Relaxed structures from a DFT study of atomic B adsorbed on Mo(110) precovered with 8.9 Cl per nm²

They can include metastable forms and reference structures, such as a clean host or a free molecule. Learned potentials proposed many of the starting structures, and made any amorphous part.

A slab (BCl10Mo64), relaxed in rev-vdW-DF2 with the first 32 atoms held:
75
Lattice="10.9074 0 0 -3.6358 10.2836 0 0 0 22.5" pbc="T T F"
Mo 0 0 6
Mo 2.727 0 6
Mo 5.454 0 6
Mo 8.181 0 6
Mo -0.909 2.571 6
Mo 1.818 2.571 6
Mo 4.545 2.571 6
Mo 7.272 2.571 6
Mo -1.818 5.142 6
Mo 0.909 5.142 6
Mo 3.636 5.142 6
Mo 6.363 5.142 6
Mo -2.727 7.713 6
Mo 0 7.713 6
Mo 2.727 7.713 6
Mo 5.454 7.713 6
Mo 0.909 1.285 8.226
Mo 3.636 1.285 8.226
Mo 6.363 1.285 8.226
Mo 9.089 1.285 8.226
Mo 0 3.856 8.226
Mo 2.727 3.856 8.226
Mo 5.454 3.856 8.226
Mo 8.181 3.856 8.226
Mo -0.909 6.427 8.226
Mo 1.818 6.427 8.226
Mo 4.545 6.427 8.226
Mo 7.272 6.427 8.226
Mo -1.818 8.998 8.226
Mo 0.909 8.998 8.226
Mo 3.636 8.998 8.226
Mo 6.363 8.998 8.226
Mo 8.203 0.054 10.346
Mo 5.476 0.007 10.387
Mo -0.906 2.563 10.412
Mo 0.908 5.128 10.423
Mo 9.065 5.111 10.389
Mo 0.015 7.684 10.433
Mo 1.834 2.533 10.51
Mo 4.528 2.576 10.503
Mo 7.263 2.592 10.453
Mo 3.611 5.13 10.473
Mo 6.347 5.142 10.525
Mo -2.717 7.712 10.505
Mo 2.708 7.714 10.476
Mo 5.475 7.739 10.469
Mo -0.913 10.278 10.544
Mo -3.609 10.274 10.553
Mo -0.028 3.663 12.508
Mo 4.466 6.502 12.515
Mo 3.971 9.337 12.516
Mo 9.203 1.296 12.633
Mo 6.343 1.386 12.62
Mo -1.13 6.188 12.588
Mo -1.682 8.893 12.632
Mo 1.13 9.096 12.581
Mo 3.732 1.249 12.675
Mo 5.384 3.949 12.744
Mo 8.178 3.867 12.661
Mo 1.511 6.143 12.712
Mo 2.726 3.809 12.783
Mo 7.124 6.473 12.795
Mo 6.579 8.923 12.846
Mo 0.998 1.234 12.993
B 2.782 7.744 12.957
Cl -0.118 7.731 14.303
Cl 5.106 0.211 14.614
Cl -0.528 2.428 14.63
Cl 6.793 2.875 14.555
Cl 5.398 5.752 14.635
Cl 5.033 9.851 14.646
Cl 2.649 2.127 14.685
Cl 8.579 5.522 14.652
Cl -2.77 9.633 14.731
Cl 1.982 5.12 14.87

A slab (BCl10Mo64), relaxed in rev-vdW-DF2 with the first 32 atoms held:
75
Lattice="10.9074 0 0 -3.6358 10.2836 0 0 0 22.5" pbc="T T F"
Mo 0 0 6
Mo 2.727 0 6
Mo 5.454 0 6
Mo 8.181 0 6
Mo -0.909 2.571 6
Mo 1.818 2.571 6
Mo 4.545 2.571 6
Mo 7.272 2.571 6
Mo -1.818 5.142 6
Mo 0.909 5.142 6
Mo 3.636 5.142 6
Mo 6.363 5.142 6
Mo -2.727 7.713 6
Mo 0 7.713 6
Mo 2.727 7.713 6
Mo 5.454 7.713 6
Mo 0.909 1.285 8.226
Mo 3.636 1.285 8.226
Mo 6.363 1.285 8.226
Mo 9.089 1.285 8.226
Mo 0 3.856 8.226
Mo 2.727 3.856 8.226
Mo 5.454 3.856 8.226
Mo 8.181 3.856 8.226
Mo -0.909 6.427 8.226
Mo 1.818 6.427 8.226
Mo 4.545 6.427 8.226
Mo 7.272 6.427 8.226
Mo -1.818 8.998 8.226
Mo 0.909 8.998 8.226
Mo 3.636 8.998 8.226
Mo 6.363 8.998 8.226
Mo 5.478 0.017 10.364
Mo 7.264 2.574 10.447
Mo 9.997 2.561 10.404
Mo 0.91 5.132 10.44
Mo 9.07 5.114 10.392
Mo 0.02 7.685 10.421
Mo 2.716 -0.001 10.51
Mo 1.815 2.55 10.485
Mo 4.536 2.586 10.458
Mo 3.61 5.136 10.468
Mo 6.352 5.136 10.519
Mo -2.706 7.707 10.493
Mo 2.706 7.732 10.493
Mo 5.477 7.742 10.489
Mo -3.608 10.274 10.521
Mo 4.561 10.275 10.488
Mo 9.244 1.342 12.524
Mo -0.009 3.659 12.542
Mo 4.472 6.51 12.502
Mo 3.719 1.284 12.55
Mo 6.308 1.345 12.613
Mo 8.2 3.878 12.644
Mo -1.1 6.187 12.593
Mo -1.646 8.899 12.602
Mo 1.123 9.167 12.579
Mo 2.714 3.803 12.749
Mo 5.39 3.943 12.709
Mo 1.514 6.143 12.74
B 2.792 7.773 12.731
Mo 7.157 6.451 12.778
Mo 6.557 8.911 12.818
Mo 1.016 1.212 12.993
Mo 3.972 9.397 13.034
Cl -0.049 7.731 14.286
Cl 6.792 2.862 14.512
Cl -0.545 2.301 14.636
Cl 8.603 5.516 14.649
Cl 5.424 5.717 14.592
Cl 2.825 2.017 14.679
Cl -2.678 9.642 14.689
Cl 2.216 10.107 14.707
Cl 2.013 5.065 14.867
Cl 5.256 9.093 15.006

A slab (BCl10Mo64), relaxed in rev-vdW-DF2 with the first 32 atoms held:
75
Lattice="10.9074 0 0 -3.6358 10.2836 0 0 0 22.5" pbc="T T F"
Mo 0 0 6
Mo 2.727 0 6
Mo 5.454 0 6
Mo 8.181 0 6
Mo -0.909 2.571 6
Mo 1.818 2.571 6
Mo 4.545 2.571 6
Mo 7.272 2.571 6
Mo -1.818 5.142 6
Mo 0.909 5.142 6
Mo 3.636 5.142 6
Mo 6.363 5.142 6
Mo -2.727 7.713 6
Mo 0 7.713 6
Mo 2.727 7.713 6
Mo 5.454 7.713 6
Mo 0.909 1.285 8.226
Mo 3.636 1.285 8.226
Mo 6.363 1.285 8.226
Mo 9.089 1.285 8.226
Mo 0 3.856 8.226
Mo 2.727 3.856 8.226
Mo 5.454 3.856 8.226
Mo 8.181 3.856 8.226
Mo -0.909 6.427 8.226
Mo 1.818 6.427 8.226
Mo 4.545 6.427 8.226
Mo 7.272 6.427 8.226
Mo -1.818 8.998 8.226
Mo 0.909 8.998 8.226
Mo 3.636 8.998 8.226
Mo 6.363 8.998 8.226
Mo 0.009 0.008 10.433
Mo 8.225 0.044 10.409
Mo 1.806 2.533 10.366
Mo 4.497 2.587 10.44
Mo 0.911 5.112 10.414
Mo 3.626 5.138 10.447
Mo 5.472 7.724 10.4
Mo 5.45 0.03 10.498
Mo 7.266 2.601 10.496
Mo 9.995 2.558 10.48
Mo 9.049 5.149 10.538
Mo 6.333 5.167 10.511
Mo -2.713 7.702 10.487
Mo 0.014 7.661 10.473
Mo 2.743 7.706 10.508
Mo -0.884 10.274 10.482
Mo 1.055 1.228 12.607
Mo 6.209 1.491 12.599
Mo 2.67 3.497 12.581
Mo -0.066 3.779 12.603
Mo 4.579 6.726 12.597
Mo -1.806 8.893 12.579
Mo 0.966 8.945 12.585
Mo 6.384 8.954 12.587
Mo 3.839 9.438 12.614
Mo 5.415 3.934 12.691
Mo 8.151 3.871 12.651
Mo 1.72 6.028 12.65
Mo -0.875 6.393 12.699
Mo 3.712 1.108 12.888
Mo 9.151 1.3 12.853
Mo 7.286 6.431 12.934
B 2.72 7.772 13.003
Cl 3.73 5 14.27
Cl 10.694 0.156 14.501
Cl 7.385 0.62 14.603
Cl 9.522 3.047 14.609
Cl 2.293 2.189 14.684
Cl 6.848 4.581 14.663
Cl 0.486 5.576 14.71
Cl -2.019 7.455 14.659
Cl 5.732 7.542 14.653
Cl 0.552 9.874 14.838

A slab (BCl10Mo64), relaxed in rev-vdW-DF2 with the first 32 atoms held:
75
Lattice="10.9074 0 0 -3.6358 10.2836 0 0 0 22.5" pbc="T T F"
Mo 0 0 6
Mo 2.727 0 6
Mo 5.454 0 6
Mo 8.181 0 6
Mo -0.909 2.571 6
Mo 1.818 2.571 6
Mo 4.545 2.571 6
Mo 7.272 2.571 6
Mo -1.818 5.142 6
Mo 0.909 5.142 6
Mo 3.636 5.142 6
Mo 6.363 5.142 6
Mo -2.727 7.713 6
Mo 0 7.713 6
Mo 2.727 7.713 6
Mo 5.454 7.713 6
Mo 0.909 1.285 8.226
Mo 3.636 1.285 8.226
Mo 6.363 1.285 8.226
Mo 9.089 1.285 8.226
Mo 0 3.856 8.226
Mo 2.727 3.856 8.226
Mo 5.454 3.856 8.226
Mo 8.181 3.856 8.226
Mo -0.909 6.427 8.226
Mo 1.818 6.427 8.226
Mo 4.545 6.427 8.226
Mo 7.272 6.427 8.226
Mo -1.818 8.998 8.226
Mo 0.909 8.998 8.226
Mo 3.636 8.998 8.226
Mo 6.363 8.998 8.226
Mo 10.873 0.019 10.431
Mo 7.281 2.57 10.434
Mo 3.687 5.093 10.396
Mo -0.01 7.726 10.443
Mo 5.436 7.722 10.445
Mo 1.827 10.26 10.418
Mo 2.713 0.018 10.462
Mo 4.573 2.549 10.475
Mo -0.891 2.556 10.462
Mo 1.812 2.573 10.465
Mo -1.802 5.13 10.465
Mo 6.376 5.132 10.505
Mo 2.742 7.713 10.47
Mo 8.175 7.711 10.463
Mo 4.527 10.272 10.511
Mo 0.91 5.205 10.577
B 2.437 6.127 11.998
Mo -1.935 9.062 12.533
Mo 3.674 1.226 12.556
Mo 9.067 1.312 12.562
Mo 5.489 3.776 12.631
Mo 2.716 3.954 12.562
Mo 7.216 6.485 12.557
Mo 0.91 8.927 12.633
Mo 6.29 1.228 12.689
Mo -0.01 3.746 12.689
Mo 8.299 3.863 12.658
Mo 4.518 6.431 12.689
Mo 6.412 8.936 12.677
Mo 3.564 8.953 12.688
Mo 0.951 1.274 12.772
Mo -0.839 6.452 12.786
Mo 1.303 5.949 13.801
Cl 6.887 2.814 14.545
Cl 4.201 4.678 14.536
Cl 8.388 5.651 14.534
Cl -0.757 8.356 14.515
Cl 10.214 0.556 14.596
Cl 4.95 8.023 14.589
Cl 2.314 9.916 14.606
Cl 2.56 1.51 14.707
Cl 0.356 4.035 15.086
Cl 1.872 6.832 15.905

A slab (Cl10Mo64), relaxed in rev-vdW-DF2 with the first 32 atoms held:
74
Lattice="10.9074 0 0 -3.6358 10.2836 0 0 0 22.5" pbc="T T F"
Mo 0 0 6
Mo 2.727 0 6
Mo 5.454 0 6
Mo 8.181 0 6
Mo -0.909 2.571 6
Mo 1.818 2.571 6
Mo 4.545 2.571 6
Mo 7.272 2.571 6
Mo -1.818 5.142 6
Mo 0.909 5.142 6
Mo 3.636 5.142 6
Mo 6.363 5.142 6
Mo -2.727 7.713 6
Mo 0 7.713 6
Mo 2.727 7.713 6
Mo 5.454 7.713 6
Mo 0.909 1.285 8.226
Mo 3.636 1.285 8.226
Mo 6.363 1.285 8.226
Mo 9.089 1.285 8.226
Mo 0 3.856 8.226
Mo 2.727 3.856 8.226
Mo 5.454 3.856 8.226
Mo 8.181 3.856 8.226
Mo -0.909 6.427 8.226
Mo 1.818 6.427 8.226
Mo 4.545 6.427 8.226
Mo 7.272 6.427 8.226
Mo -1.818 8.998 8.226
Mo 0.909 8.998 8.226
Mo 3.636 8.998 8.226
Mo 6.363 8.998 8.226
Mo 10.889 0.008 10.427
Mo 7.283 2.573 10.425
Mo 0.906 5.142 10.417
Mo 5.442 7.721 10.432
Mo 1.838 10.272 10.417
Mo 2.722 0.01 10.455
Mo -0.887 2.562 10.481
Mo 1.804 2.574 10.469
Mo 4.567 2.574 10.475
Mo -1.787 5.131 10.478
Mo 3.625 5.141 10.47
Mo 6.366 5.13 10.488
Mo 0.02 7.698 10.469
Mo 2.728 7.714 10.505
Mo 8.18 7.709 10.455
Mo 4.54 10.267 10.504
Mo -1.905 9.052 12.527
Mo 3.655 1.245 12.551
Mo 9.078 1.33 12.551
Mo 5.505 3.79 12.648
Mo 8.249 3.797 12.648
Mo 2.666 3.958 12.574
Mo 7.223 6.489 12.551
Mo 6.329 1.256 12.678
Mo -0.816 6.374 12.653
Mo 4.56 6.39 12.666
Mo 6.435 8.949 12.693
Mo 0.911 9.024 12.667
Mo 3.625 8.964 12.655
Mo 0.954 1.262 12.753
Mo 0.056 3.857 12.755
Mo 1.772 6.425 12.764
Cl 4.178 4.636 14.516
Cl 8.39 5.679 14.509
Cl -0.741 8.376 14.523
Cl 10.214 0.486 14.565
Cl 6.849 2.841 14.584
Cl 4.961 7.992 14.569
Cl 2.349 9.921 14.584
Cl 2.568 1.55 14.703
Cl -0.021 3.685 15.07
Cl 1.821 6.609 15.088
